Relaxed structures from a DFT study of Pd on S's site in free-standing monolayer 2H-WS2

They can include metastable forms and reference structures, such as a clean host or a free molecule. Learned potentials proposed many of the starting structures, and made any amorphous part.

A slab (PdS71W36, charge +2, net moment 2 μB), relaxed in r2SCAN+rVV10:
108
Lattice="19.0199 0 0 -9.5099 16.4717 0 0 0 19" pbc="T T F"
S -0.002 1.831 7.765
S 3.179 1.839 7.777
S 6.344 1.83 7.818
S 9.507 1.833 7.827
S 12.679 1.835 7.817
S 15.843 1.834 7.772
S -1.592 4.581 7.773
S 1.595 4.573 7.777
S 4.757 4.579 7.818
S 7.929 4.579 7.831
S 11.093 4.574 7.831
S 14.257 4.579 7.815
S -3.174 7.319 7.817
S -0.002 7.329 7.806
S 3.177 7.323 7.819
S 6.343 7.318 7.832
S 9.507 7.321 7.836
S 12.679 7.323 7.831
S -4.76 10.065 7.827
S -1.583 10.07 7.82
S 1.589 10.065 7.821
S 4.755 10.065 7.828
S 7.928 10.065 7.832
S 11.095 10.06 7.831
S -6.339 12.808 7.818
S -3.168 12.805 7.821
S -0.002 12.812 7.822
S 3.173 12.81 7.821
S 6.343 12.803 7.818
S 9.507 12.806 7.817
S -7.926 15.544 7.776
S 7.932 15.549 7.775
S -4.751 15.553 7.806
S -1.579 15.559 7.821
S 1.584 15.554 7.82
S 4.747 15.553 7.807
W 0.005 0.016 9.312
W 3.153 0.01 9.346
W 15.865 0.004 9.345
W -1.579 2.742 9.309
W 1.573 2.733 9.315
W 0.004 5.476 9.346
W 9.515 0.002 9.386
W 12.68 0.004 9.376
W 4.751 2.745 9.371
W 7.919 2.747 9.39
W 11.098 2.74 9.389
W 14.279 2.746 9.368
W -3.165 5.478 9.369
W 3.16 5.485 9.371
W 6.337 5.484 9.391
W 9.514 5.492 9.397
W 12.679 5.491 9.389
W -4.749 8.236 9.389
W -1.589 8.234 9.376
W 1.585 8.227 9.377
W 4.757 8.235 9.39
W 7.921 8.238 9.397
W 11.095 8.231 9.397
W -6.344 10.985 9.389
W -3.17 10.976 9.386
W 0.005 10.981 9.384
W 3.168 10.983 9.387
W 6.341 10.979 9.39
W 9.514 10.986 9.39
W -7.928 13.73 9.371
W -4.754 13.729 9.377
W -1.588 13.729 9.383
W 1.587 13.722 9.384
W 4.763 13.73 9.377
W 7.926 13.738 9.37
W -3.173 16.469 9.377
S 3.117 1.829 10.904
S 6.326 1.825 10.942
S 12.699 1.831 10.94
S 15.908 1.824 10.903
S -1.552 4.529 10.902
S 1.553 4.523 10.905
S 4.74 4.569 10.941
S 14.274 4.569 10.939
S -3.161 7.304 10.941
S -0.003 7.3 10.926
S 3.163 7.309 10.942
S -1.581 10.062 10.944
S 1.585 10.057 10.945
S -6.344 12.827 10.942
S -3.173 12.811 10.944
S -0.002 12.812 10.946
S 3.178 12.817 10.945
S 6.348 12.823 10.942
S 9.508 12.827 10.941
S -7.949 15.604 10.903
S -4.775 15.567 10.926
S -1.587 15.56 10.944
S 1.592 15.555 10.944
S 4.772 15.568 10.925
S 7.955 15.612 10.903
S 9.508 1.829 10.951
S 7.923 4.574 10.955
S 11.1 4.569 10.955
S 6.336 7.315 10.956
S 9.507 7.321 10.96
S 12.687 7.32 10.954
S -4.756 10.067 10.951
S 4.751 10.068 10.951
S 7.927 10.073 10.956
S 11.096 10.068 10.955
Pd -0.014 1.833 11.235

A slab (PdS71W36, charge +1, net moment 1 μB), relaxed in r2SCAN+rVV10:
108
Lattice="19.0199 0 0 -9.5099 16.4717 0 0 0 19" pbc="T T F"
S 0.001 1.833 7.764
S 3.181 1.835 7.776
S 6.341 1.832 7.819
S 9.51 1.834 7.827
S 12.679 1.832 7.817
S 15.841 1.835 7.774
S -1.592 4.576 7.775
S 1.593 4.575 7.776
S 4.76 4.58 7.818
S 7.929 4.576 7.831
S 11.091 4.576 7.83
S 14.26 4.581 7.816
S -3.176 7.32 7.819
S 0.001 7.329 7.808
S 3.177 7.32 7.819
S 6.341 7.32 7.832
S 9.51 7.323 7.835
S 12.68 7.32 7.831
S -4.757 10.067 7.829
S -1.584 10.066 7.822
S 1.585 10.066 7.822
S 4.758 10.067 7.829
S 7.928 10.062 7.832
S 11.093 10.063 7.832
S -6.339 12.806 7.821
S -3.171 12.807 7.823
S 0 12.813 7.824
S 3.172 12.807 7.822
S 6.341 12.805 7.82
S 9.511 12.808 7.82
S -7.93 15.546 7.778
S 7.933 15.545 7.777
S -4.749 15.555 7.809
S -1.581 15.555 7.822
S 1.581 15.555 7.821
S 4.75 15.555 7.808
W 0.001 0.023 9.315
W 3.151 0.006 9.349
W 15.87 0.006 9.347
W -1.58 2.734 9.311
W 1.581 2.734 9.313
W 0.001 5.479 9.347
W 6.342 -0.001 9.378
W 9.51 0.005 9.386
W 12.679 -0.001 9.377
W 4.747 2.75 9.372
W 7.918 2.742 9.389
W 11.103 2.742 9.388
W 14.274 2.75 9.37
W -3.159 5.479 9.37
W 3.159 5.479 9.371
W 6.343 5.486 9.39
W 9.51 5.495 9.396
W 12.678 5.486 9.389
W -4.753 8.238 9.39
W -1.589 8.228 9.378
W 1.59 8.228 9.379
W 4.754 8.238 9.391
W 7.921 8.233 9.397
W 11.1 8.233 9.397
W -3.165 10.977 9.388
W 0.001 10.984 9.385
W 3.166 10.978 9.388
W 6.346 10.981 9.391
W 9.51 10.989 9.392
W 12.675 10.981 9.391
W -7.923 13.732 9.374
W -4.758 13.733 9.38
W -1.59 13.724 9.385
W 1.591 13.724 9.385
W 4.759 13.733 9.379
W 7.924 13.732 9.374
S 3.117 1.827 10.906
S 6.323 1.828 10.943
S 12.698 1.828 10.941
S 15.904 1.826 10.904
S -1.55 4.523 10.905
S 1.55 4.524 10.906
S 4.743 4.571 10.942
S 14.277 4.57 10.94
S -3.163 7.305 10.942
S 0 7.3 10.928
S 3.164 7.305 10.943
S -1.581 10.058 10.946
S 1.582 10.058 10.946
S -6.344 12.824 10.944
S -3.175 12.813 10.946
S 0.001 12.813 10.947
S 3.177 12.814 10.946
S 6.345 12.824 10.944
S 9.51 12.827 10.943
S -7.953 15.608 10.906
S -4.773 15.57 10.928
S -1.587 15.557 10.946
S 1.589 15.557 10.945
S 4.774 15.57 10.926
S 7.954 15.609 10.906
S 9.511 1.831 10.951
S 7.923 4.571 10.955
S 11.098 4.571 10.954
S 6.334 7.316 10.956
S 9.511 7.322 10.96
S 12.687 7.316 10.955
S -4.753 10.068 10.952
S 4.754 10.068 10.952
S 7.927 10.069 10.956
S 11.094 10.069 10.956
Pd -0.002 1.837 11.236

A slab (PdS71W36), relaxed in r2SCAN+rVV10:
108
Lattice="19.0199 0 0 -9.5099 16.4717 0 0 0 19" pbc="T T F"
S 0.001 1.83 7.761
S 3.177 1.838 7.775
S 6.343 1.833 7.821
S 9.511 1.832 7.831
S 12.679 1.833 7.822
S 15.845 1.838 7.777
S -1.595 4.577 7.777
S 1.595 4.577 7.776
S 4.76 4.578 7.819
S 7.927 4.577 7.833
S 11.094 4.576 7.834
S 14.261 4.578 7.821
S -3.174 7.321 7.822
S 0 7.326 7.811
S 3.174 7.321 7.821
S 6.342 7.321 7.833
S 9.51 7.32 7.838
S 12.678 7.321 7.834
S -4.757 10.064 7.831
S -1.586 10.067 7.825
S 1.587 10.067 7.825
S 4.758 10.065 7.831
S 7.926 10.064 7.833
S 11.095 10.064 7.834
S -6.342 12.807 7.821
S -3.169 12.809 7.824
S 0.001 12.811 7.826
S 3.171 12.809 7.825
S 6.342 12.808 7.822
S 9.51 12.806 7.82
S -7.928 15.547 7.776
S 7.93 15.547 7.776
S -4.75 15.553 7.81
S -1.582 15.557 7.824
S 1.584 15.557 7.825
S 4.751 15.554 7.811
W 0.001 0.015 9.313
W 3.155 0.009 9.348
W -1.571 2.738 9.315
W 1.573 2.738 9.313
W 0 5.472 9.349
W 6.336 0.002 9.38
W 9.51 0 9.39
W 12.685 0.002 9.382
W 15.867 0.009 9.35
W 4.745 2.744 9.373
W 7.922 2.744 9.392
W 11.099 2.744 9.393
W 14.276 2.744 9.375
W -3.163 5.482 9.375
W 3.164 5.482 9.374
W 6.338 5.489 9.392
W 9.51 5.489 9.399
W 12.683 5.489 9.393
W -4.753 8.233 9.393
W -1.585 8.231 9.381
W 1.585 8.231 9.381
W 4.753 8.233 9.393
W 7.924 8.236 9.399
W 11.096 8.236 9.399
W -6.341 10.984 9.393
W -3.17 10.98 9.39
W 0 10.979 9.388
W 3.171 10.981 9.39
W 6.342 10.984 9.393
W 9.51 10.984 9.393
W -7.928 13.736 9.374
W -4.759 13.728 9.381
W -1.586 13.727 9.387
W 1.587 13.727 9.388
W 4.76 13.729 9.381
W 7.93 13.736 9.374
S 3.11 1.827 10.907
S 6.323 1.829 10.945
S 12.697 1.829 10.946
S 15.912 1.827 10.909
S -1.552 4.525 10.908
S 1.553 4.524 10.907
S 4.742 4.568 10.943
S 14.278 4.568 10.945
S -3.161 7.307 10.946
S 0 7.297 10.93
S 3.161 7.306 10.945
S -1.583 10.059 10.949
S 1.584 10.06 10.949
S -6.347 12.826 10.945
S -3.175 12.815 10.948
S 0 12.811 10.95
S 3.176 12.815 10.949
S 6.348 12.826 10.946
S 9.511 12.826 10.944
S -7.951 15.61 10.907
S -4.775 15.568 10.93
S -1.591 15.558 10.948
S 1.592 15.558 10.949
S 4.776 15.568 10.931
S 7.955 15.61 10.908
S 9.51 1.828 10.954
S 7.92 4.572 10.958
S 11.099 4.572 10.958
S 6.335 7.318 10.958
S 9.51 7.32 10.962
S 12.685 7.318 10.958
S -4.754 10.066 10.954
S 4.754 10.066 10.954
S 7.925 10.071 10.958
S 11.095 10.071 10.958
Pd 0.006 1.83 11.239

A slab (PdS71W36), relaxed in HSE06:
108
Lattice="18.9535 0 0 -9.4768 16.4142 0 0 0 19" pbc="T T F"
S 0 1.824 7.746
S 3.161 1.834 7.761
S 6.318 1.828 7.8
S 9.477 1.826 7.807
S 12.636 1.828 7.8
S 15.793 1.834 7.761
S -1.589 4.557 7.761
S 1.589 4.557 7.761
S 4.741 4.561 7.799
S 7.898 4.561 7.81
S 11.056 4.56 7.81
S 14.212 4.561 7.8
S -3.163 7.293 7.8
S 0 7.298 7.79
S 3.163 7.294 7.8
S 6.319 7.295 7.81
S 9.477 7.295 7.814
S 12.634 7.295 7.81
S -4.741 10.029 7.807
S -1.581 10.031 7.801
S 1.581 10.031 7.801
S 4.741 10.03 7.807
S 7.898 10.029 7.81
S 11.056 10.029 7.81
S -6.321 12.764 7.8
S -3.159 12.765 7.801
S 0 12.767 7.802
S 3.16 12.765 7.801
S 6.322 12.764 7.8
S 9.477 12.763 7.799
S -7.904 15.495 7.761
S -4.736 15.501 7.79
S -1.578 15.503 7.801
S 1.579 15.504 7.801
S 4.736 15.501 7.79
S 7.905 15.495 7.761
W 0.001 0.02 9.297
W 3.143 0.009 9.326
W 15.812 0.009 9.326
W -1.562 2.726 9.297
W 1.563 2.726 9.296
W 0 5.453 9.326
W 3.153 5.463 9.35
W 6.314 0.002 9.354
W 9.477 0 9.361
W 12.64 0.002 9.354
W 4.728 2.735 9.35
W 7.894 2.735 9.365
W 11.06 2.735 9.365
W 14.226 2.735 9.35
W -3.153 5.463 9.35
W 6.315 5.47 9.366
W 9.477 5.47 9.37
W 12.638 5.47 9.366
W -4.736 8.204 9.365
W -1.579 8.202 9.354
W 1.579 8.202 9.354
W 4.736 8.204 9.365
W 7.897 8.207 9.37
W 11.057 8.207 9.37
W -6.319 10.946 9.365
W -3.159 10.942 9.361
W 0 10.941 9.359
W 3.16 10.943 9.361
W 6.319 10.946 9.365
W 9.477 10.945 9.366
W -7.902 13.688 9.35
W -4.743 13.681 9.354
W -1.581 13.679 9.359
W 1.581 13.679 9.359
W 4.743 13.681 9.354
W 7.902 13.688 9.35
S 3.102 1.82 10.881
S 6.303 1.822 10.914
S 9.477 1.822 10.921
S 12.651 1.822 10.915
S 15.851 1.82 10.882
S -1.548 4.513 10.882
S 1.548 4.512 10.882
S 4.727 4.553 10.915
S 7.893 4.557 10.925
S 11.06 4.557 10.925
S 14.226 4.553 10.915
S -3.15 7.283 10.915
S 0 7.273 10.9
S 3.15 7.283 10.914
S 6.314 7.293 10.925
S 9.477 7.295 10.928
S 12.64 7.293 10.925
S -4.737 10.031 10.921
S -1.578 10.025 10.915
S 1.578 10.025 10.915
S 4.737 10.032 10.921
S 7.897 10.035 10.925
S 11.057 10.035 10.925
S -6.324 12.78 10.914
S -3.163 12.77 10.915
S 0 12.767 10.916
S 3.164 12.771 10.915
S 6.325 12.78 10.914
S 9.477 12.779 10.915
S -4.757 15.513 10.9
S -1.585 15.504 10.915
S 1.585 15.504 10.915
S 4.758 15.513 10.9
S -7.922 15.553 10.881
S 7.923 15.553 10.882
Pd 0.002 1.824 11.254

A slab (PdS71W36, charge -1, net moment 1 μB), relaxed in r2SCAN+rVV10:
108
Lattice="19.0199 0 0 -9.5099 16.4717 0 0 0 19" pbc="T T F"
S 0.002 1.84 7.782
S 3.206 1.827 7.77
S 6.354 1.829 7.823
S 9.511 1.829 7.835
S 12.668 1.828 7.825
S 15.819 1.826 7.774
S -1.592 4.577 7.788
S 1.597 4.588 7.781
S 4.767 4.581 7.822
S 7.932 4.578 7.838
S 11.094 4.577 7.839
S 14.258 4.577 7.827
S -3.174 7.319 7.832
S 0 7.32 7.822
S 3.177 7.324 7.828
S 6.346 7.327 7.841
S 9.512 7.326 7.847
S 12.678 7.324 7.844
S -4.758 10.066 7.844
S -1.587 10.063 7.837
S 1.585 10.064 7.835
S 4.758 10.068 7.841
S 7.928 10.072 7.846
S 11.094 10.072 7.848
S -6.344 12.814 7.837
S -3.17 12.806 7.836
S -0.002 12.805 7.835
S 3.167 12.805 7.833
S 6.341 12.812 7.834
S 9.51 12.817 7.838
S -4.745 15.55 7.818
S 4.741 15.547 7.816
S -7.93 15.559 7.797
S -1.581 15.551 7.831
S 1.579 15.55 7.83
S 7.924 15.554 7.793
W -0.013 0.028 9.342
W 1.622 2.732 9.301
W 17.404 2.713 9.314
W 3.17 0.015 9.36
W 6.343 -0.001 9.386
W 15.846 0.008 9.36
W 4.759 2.738 9.371
W 7.927 2.743 9.396
W 11.095 2.742 9.397
W 14.263 2.734 9.376
W -3.163 5.477 9.38
W 0.005 5.468 9.359
W 3.168 5.483 9.374
W 6.343 5.491 9.395
W 9.512 5.492 9.405
W 12.681 5.488 9.399
W -4.752 8.233 9.404
W -1.582 8.228 9.392
W 1.584 8.229 9.39
W 4.755 8.235 9.4
W 7.926 8.241 9.408
W 11.097 8.24 9.41
W -6.341 10.989 9.406
W -3.169 10.979 9.402
W -0.001 10.975 9.398
W 3.169 10.979 9.399
W 6.34 10.988 9.404
W 9.51 10.993 9.407
W -7.929 13.747 9.391
W -4.755 13.73 9.393
W -1.586 13.723 9.396
W 1.584 13.723 9.395
W 4.752 13.727 9.391
W 7.924 13.744 9.389
W 0 16.468 9.395
W 3.166 16.469 9.386
S 3.13 1.83 10.922
S 6.331 1.828 10.95
S 15.888 1.817 10.929
S -1.558 4.505 10.909
S 1.567 4.51 10.907
S 4.747 4.565 10.94
S 14.276 4.561 10.945
S 0.002 7.29 10.939
S -7.948 15.625 10.924
S -4.767 15.569 10.939
S 4.762 15.564 10.94
S 7.937 15.62 10.93
S 9.51 1.826 10.959
S 12.689 1.825 10.951
S 7.923 4.573 10.961
S 11.099 4.571 10.963
S -3.159 7.301 10.954
S 3.163 7.303 10.951
S 6.337 7.318 10.963
S 9.511 7.322 10.969
S 12.685 7.317 10.966
S -4.753 10.066 10.966
S -1.583 10.056 10.96
S 1.584 10.056 10.958
S 4.753 10.066 10.963
S 7.925 10.075 10.969
S 11.095 10.076 10.97
S -6.345 12.832 10.959
S -3.172 12.814 10.96
S -0.001 12.807 10.959
S 3.171 12.812 10.958
S 6.343 12.83 10.957
S 9.508 12.837 10.958
S -1.589 15.556 10.955
S 1.587 15.555 10.955
Pd -0.001 1.844 11.23

A slab (PdS71W36, charge -1, net moment 1 μB), relaxed in HSE06:
108
Lattice="18.9535 0 0 -9.4768 16.4142 0 0 0 19" pbc="T T F"
S 3.195 1.82 7.75
S 0.001 1.837 7.758
S 6.332 1.822 7.801
S 9.477 1.823 7.812
S 12.623 1.822 7.802
S 15.76 1.82 7.752
S -1.589 4.562 7.768
S 1.59 4.567 7.764
S 4.749 4.564 7.801
S 7.902 4.562 7.816
S 11.053 4.562 7.817
S 14.206 4.563 7.804
S -3.164 7.295 7.809
S 0 7.292 7.802
S 3.165 7.297 7.807
S 6.322 7.301 7.82
S 9.478 7.301 7.825
S 12.632 7.3 7.821
S -4.742 10.032 7.822
S -1.581 10.027 7.814
S 1.58 10.028 7.813
S 4.742 10.032 7.82
S 7.9 10.037 7.825
S 11.054 10.037 7.826
S -6.323 12.77 7.816
S -3.158 12.761 7.813
S -0.001 12.76 7.813
S 3.157 12.76 7.812
S 6.322 12.77 7.814
S 9.477 12.774 7.819
S -7.906 15.507 7.781
S -4.728 15.495 7.796
S -1.575 15.496 7.808
S 1.574 15.496 7.808
S 4.726 15.494 7.795
S 7.903 15.505 7.779
W -0.005 0.042 9.324
W 3.161 0.013 9.335
W 15.791 0.011 9.335
W 1.616 2.71 9.281
W 4.743 2.728 9.347
W 14.212 2.727 9.349
W 17.34 2.702 9.287
W 0.001 5.447 9.335
W 3.158 5.463 9.349
W 6.321 -0.001 9.359
W 7.899 2.734 9.37
W 11.055 2.733 9.37
W 6.32 5.471 9.37
W 9.477 5.473 9.378
W 12.635 5.47 9.371
W 15.797 5.461 9.352
W -4.736 8.205 9.376
W -1.578 8.198 9.365
W 1.579 8.199 9.364
W 4.737 8.206 9.375
W 7.898 8.212 9.382
W 11.057 8.212 9.383
W -3.158 10.941 9.375
W 0 10.937 9.371
W 3.158 10.94 9.373
W -6.319 10.951 9.38
W 6.319 10.95 9.379
W 9.477 10.954 9.382
W -7.901 13.698 9.367
W -4.738 13.681 9.366
W -1.579 13.675 9.369
W 1.578 13.675 9.369
W 4.737 13.68 9.365
W 7.899 13.698 9.366
W 0 16.411 9.368
W 3.155 16.412 9.359
S 3.125 1.818 10.896
S 6.31 1.821 10.919
S 9.477 1.819 10.927
S 12.644 1.819 10.92
S 15.827 1.813 10.9
S -1.559 4.489 10.878
S 1.562 4.492 10.877
S 4.731 4.549 10.912
S 14.224 4.548 10.914
S 7.895 4.556 10.93
S 11.059 4.556 10.931
S -3.15 7.276 10.923
S 0.001 7.263 10.908
S 3.151 7.277 10.921
S 6.314 7.292 10.933
S 9.477 7.297 10.938
S 12.64 7.292 10.934
S -4.737 10.031 10.934
S -1.578 10.02 10.928
S 1.578 10.02 10.927
S 4.737 10.031 10.933
S 7.897 10.04 10.939
S 11.057 10.04 10.939
S -6.322 12.787 10.929
S -3.161 12.768 10.928
S 0 12.763 10.927
S 3.16 12.768 10.927
S 6.321 12.786 10.928
S 9.476 12.792 10.93
S -4.748 15.513 10.909
S -1.583 15.501 10.924
S 1.582 15.501 10.924
S 4.746 15.511 10.909
S -7.915 15.57 10.897
S 7.91 15.568 10.899
Pd 0 1.838 11.25

A slab (PdS71W36, charge -2), relaxed in r2SCAN+rVV10:
108
Lattice="19.0199 0 0 -9.5099 16.4717 0 0 0 19" pbc="T T F"
S 0.001 1.834 7.805
S 3.212 1.832 7.782
S 6.357 1.832 7.839
S 12.67 1.822 7.847
S 15.815 1.817 7.79
S -1.58 4.569 7.81
S 1.606 4.6 7.788
S 4.776 4.586 7.837
S 0 7.325 7.833
S 3.182 7.329 7.841
S 3.161 12.804 7.849
S 1.574 15.548 7.848
S 4.729 15.541 7.826
S 7.903 15.544 7.797
S -7.926 15.567 7.812
S -4.745 15.55 7.83
S -1.581 15.55 7.849
S 9.513 1.83 7.853
S 7.94 4.58 7.857
S 11.101 4.576 7.863
S 14.265 4.568 7.853
S -3.172 7.31 7.855
S 6.352 7.332 7.858
S 9.518 7.327 7.869
S 12.682 7.32 7.868
S -4.759 10.064 7.865
S -1.591 10.061 7.855
S 1.584 10.067 7.851
S 4.758 10.068 7.856
S 7.93 10.075 7.866
S 11.094 10.073 7.87
S -6.349 12.817 7.857
S -3.175 12.805 7.854
S -0.007 12.803 7.853
S 6.333 12.811 7.851
S 9.506 12.821 7.857
W 17.393 2.696 9.34
W 1.632 2.755 9.298
W 3.18 0.028 9.372
W 9.51 -0.001 9.412
W 18.97 0.003 9.351
W 4.759 2.737 9.382
W 7.932 2.744 9.414
W 11.094 2.739 9.418
W 14.266 2.719 9.398
W -3.153 5.464 9.403
W 0.023 5.476 9.372
W 3.168 5.489 9.383
W 6.351 5.496 9.408
W 9.519 5.491 9.424
W 12.69 5.483 9.421
W -4.752 8.231 9.424
W -1.577 8.226 9.409
W 1.582 8.231 9.402
W 4.759 8.239 9.415
W 7.93 8.246 9.426
W 11.101 8.241 9.431
W -6.342 10.988 9.425
W -3.171 10.98 9.42
W -0.004 10.973 9.414
W 3.17 10.98 9.414
W 6.336 10.986 9.421
W 9.51 11 9.425
W -4.755 13.736 9.409
W -1.591 13.722 9.413
W 1.579 13.72 9.411
W 4.743 13.726 9.406
W 7.91 13.746 9.403
W -7.936 13.756 9.407
W -3.171 16.469 9.4
W 3.161 16.462 9.404
W 6.322 16.467 9.378
S 3.123 1.844 10.926
S -1.54 4.5 10.923
S 1.575 4.513 10.918
S 4.75 4.568 10.946
S -7.955 15.638 10.931
S 6.332 1.829 10.964
S 9.508 1.825 10.978
S 12.688 1.817 10.971
S 15.89 1.797 10.958
S 14.284 4.549 10.964
S 7.926 4.575 10.976
S 11.105 4.569 10.982
S -3.153 7.296 10.971
S 0.005 7.292 10.953
S 3.165 7.308 10.964
S 6.341 7.321 10.978
S 9.514 7.324 10.988
S 12.689 7.314 10.986
S -4.754 10.066 10.984
S -1.585 10.054 10.975
S 1.584 10.055 10.97
S 4.751 10.066 10.979
S 7.925 10.08 10.984
S 11.094 10.079 10.987
S -6.349 12.839 10.972
S -3.177 12.814 10.976
S -0.006 12.805 10.973
S 3.165 12.81 10.973
S 6.335 12.829 10.972
S 9.5 12.846 10.97
S -4.77 15.572 10.954
S -1.592 15.557 10.969
S 1.581 15.551 10.972
S 4.751 15.556 10.96
S 7.917 15.617 10.959
Pd 0.003 1.838 11.218

A slab (PdS71W36, charge -2, net moment 2 μB), relaxed in r2SCAN+rVV10:
108
Lattice="19.0199 0 0 -9.5099 16.4717 0 0 0 19" pbc="T T F"
S 0.001 1.831 7.81
S 3.194 1.824 7.794
S 6.348 1.83 7.846
S 12.674 1.83 7.846
S 15.828 1.824 7.795
S -1.591 4.596 7.796
S 1.593 4.596 7.795
S 4.76 4.578 7.846
S 14.262 4.578 7.847
S -3.172 7.326 7.846
S 0.001 7.332 7.835
S 3.174 7.326 7.846
S -6.336 12.806 7.847
S 6.337 12.806 7.847
S 9.51 12.807 7.848
S -7.91 15.541 7.797
S 7.91 15.54 7.796
S -4.744 15.55 7.835
S 4.745 15.55 7.835
S 9.511 1.83 7.856
S 7.928 4.576 7.86
S 11.094 4.576 7.86
S 6.342 7.322 7.86
S 9.511 7.321 7.864
S 12.679 7.322 7.86
S -4.755 10.066 7.856
S -1.585 10.071 7.85
S 1.586 10.071 7.85
S 4.756 10.066 7.856
S 7.925 10.065 7.86
S 11.096 10.064 7.86
S -3.165 12.808 7.85
S 0.001 12.811 7.853
S 3.166 12.808 7.85
S -1.579 15.554 7.85
S 1.581 15.554 7.85
W 1.613 2.758 9.329
W 17.409 2.758 9.33
W 9.509 16.445 9.331
W 3.164 0.005 9.376
W 15.857 0.004 9.376
W 4.747 2.734 9.393
W 7.926 2.743 9.416
W 11.096 2.743 9.416
W 14.274 2.734 9.394
W -3.155 5.488 9.394
W 0.001 5.481 9.376
W 3.157 5.488 9.393
W 6.337 5.488 9.414
W 9.511 5.489 9.423
W 12.685 5.488 9.414
W -4.753 8.236 9.417
W -1.581 8.238 9.404
W 1.583 8.238 9.404
W 4.754 8.236 9.417
W 7.925 8.237 9.423
W 11.097 8.237 9.424
W -6.338 10.982 9.417
W -3.168 10.981 9.415
W 0.001 10.98 9.412
W 3.169 10.981 9.415
W 6.339 10.982 9.417
W 9.511 10.986 9.415
W -7.919 13.74 9.394
W -4.751 13.727 9.404
W -1.585 13.726 9.412
W 1.586 13.726 9.412
W 4.752 13.727 9.405
W 7.92 13.74 9.394
W -3.168 16.468 9.404
W 0.001 16.47 9.414
W 3.17 16.468 9.404
S 3.117 1.826 10.937
S 15.904 1.825 10.937
S -1.553 4.528 10.936
S 1.555 4.529 10.935
S -7.948 15.607 10.936
S 7.949 15.606 10.937
S 6.327 1.826 10.967
S 9.511 1.827 10.977
S 12.695 1.826 10.967
S 4.737 4.564 10.956
S 7.919 4.572 10.979
S 11.102 4.572 10.979
S 14.284 4.564 10.956
S -3.158 7.31 10.967
S 0.001 7.303 10.952
S 3.16 7.31 10.967
S 6.335 7.316 10.979
S 9.511 7.321 10.984
S 12.686 7.316 10.979
S -4.752 10.067 10.978
S -1.583 10.062 10.973
S 1.584 10.062 10.972
S 4.753 10.067 10.978
S 7.926 10.073 10.979
S 11.095 10.073 10.979
S -6.343 12.826 10.967
S -3.172 12.814 10.972
S 0.001 12.811 10.973
S 3.173 12.814 10.973
S 6.344 12.826 10.967
S 9.511 12.833 10.957
S -4.769 15.565 10.952
S -1.588 15.557 10.972
S 1.589 15.557 10.972
S 4.77 15.565 10.952
Pd 0.001 1.832 11.206

A slab (PdS71W36, charge -2), relaxed in HSE06:
108
Lattice="18.9535 0 0 -9.4768 16.4142 0 0 0 19" pbc="T T F"
S -0.001 1.846 7.775
S 3.22 1.814 7.753
S 6.34 1.818 7.815
S 9.476 1.822 7.826
S 12.612 1.82 7.812
S 15.734 1.817 7.752
S -1.593 4.564 7.779
S 1.587 4.554 7.785
S 4.753 4.561 7.819
S 7.902 4.563 7.834
S 11.047 4.564 7.832
S 14.196 4.565 7.815
S -3.168 7.295 7.82
S 0 7.286 7.813
S 3.167 7.29 7.824
S 6.324 7.303 7.839
S 9.475 7.307 7.845
S 12.627 7.305 7.837
S -4.745 10.034 7.836
S -1.58 10.025 7.828
S 1.583 10.024 7.829
S 4.745 10.033 7.838
S 7.901 10.046 7.847
S 11.052 10.046 7.846
S -6.322 12.777 7.833
S -3.155 12.757 7.825
S 0.002 12.754 7.826
S 3.158 12.757 7.827
S 6.325 12.778 7.833
S 9.477 12.788 7.84
S -7.894 15.517 7.794
S -4.712 15.488 7.8
S -1.569 15.49 7.82
S 1.572 15.491 7.82
S 4.718 15.491 7.801
S 7.902 15.521 7.797
W 3.191 0.014 9.346
W 15.769 0.021 9.344
W 0.011 0.058 9.348
W 1.651 2.674 9.288
W 17.302 2.693 9.279
W -0.006 5.445 9.346
W 4.753 2.715 9.361
W 7.903 2.731 9.386
W 11.05 2.732 9.385
W 14.199 2.719 9.356
W 3.156 5.453 9.363
W 6.321 5.471 9.386
W 9.475 5.475 9.395
W 12.629 5.473 9.383
W 15.794 5.458 9.358
W -4.74 8.207 9.39
W -1.576 8.195 9.376
W 1.576 8.194 9.378
W 4.738 8.205 9.392
W 7.897 8.218 9.402
W 11.055 8.219 9.4
W -3.157 10.939 9.388
W 0.001 10.932 9.385
W 3.159 10.939 9.389
W -6.318 10.956 9.396
W 6.318 10.956 9.397
W 9.477 10.968 9.402
W -7.896 13.712 9.385
W -4.729 13.682 9.378
W -1.576 13.67 9.381
W 1.579 13.67 9.382
W 4.733 13.684 9.379
W 7.9 13.713 9.385
W -3.146 16.407 9.371
W 0.001 16.409 9.381
W 3.15 16.408 9.37
S 3.14 1.803 10.925
S 6.317 1.813 10.935
S 9.478 1.816 10.943
S 12.638 1.815 10.933
S 15.818 1.814 10.917
S -1.571 4.474 10.877
S 1.561 4.468 10.876
S 4.732 4.541 10.922
S 14.219 4.543 10.918
S 7.895 4.555 10.946
S 11.058 4.556 10.945
S -3.15 7.273 10.933
S -0.001 7.256 10.919
S 3.148 7.271 10.935
S 12.638 7.294 10.948
S -4.736 10.032 10.948
S -1.578 10.015 10.94
S 1.578 10.015 10.941
S 4.737 10.032 10.95
S -6.318 12.795 10.943
S -3.156 12.765 10.941
S 0.002 12.757 10.94
S 3.159 12.766 10.942
S 6.321 12.796 10.943
S 9.478 12.809 10.947
S -4.734 15.508 10.925
S -1.577 15.496 10.936
S 1.581 15.497 10.936
S 4.74 15.512 10.922
S -7.895 15.587 10.92
S 7.906 15.591 10.915
S 6.314 7.293 10.95
S 9.476 7.301 10.956
S 7.897 10.049 10.957
S 11.057 10.049 10.956
Pd -0.002 1.854 11.248
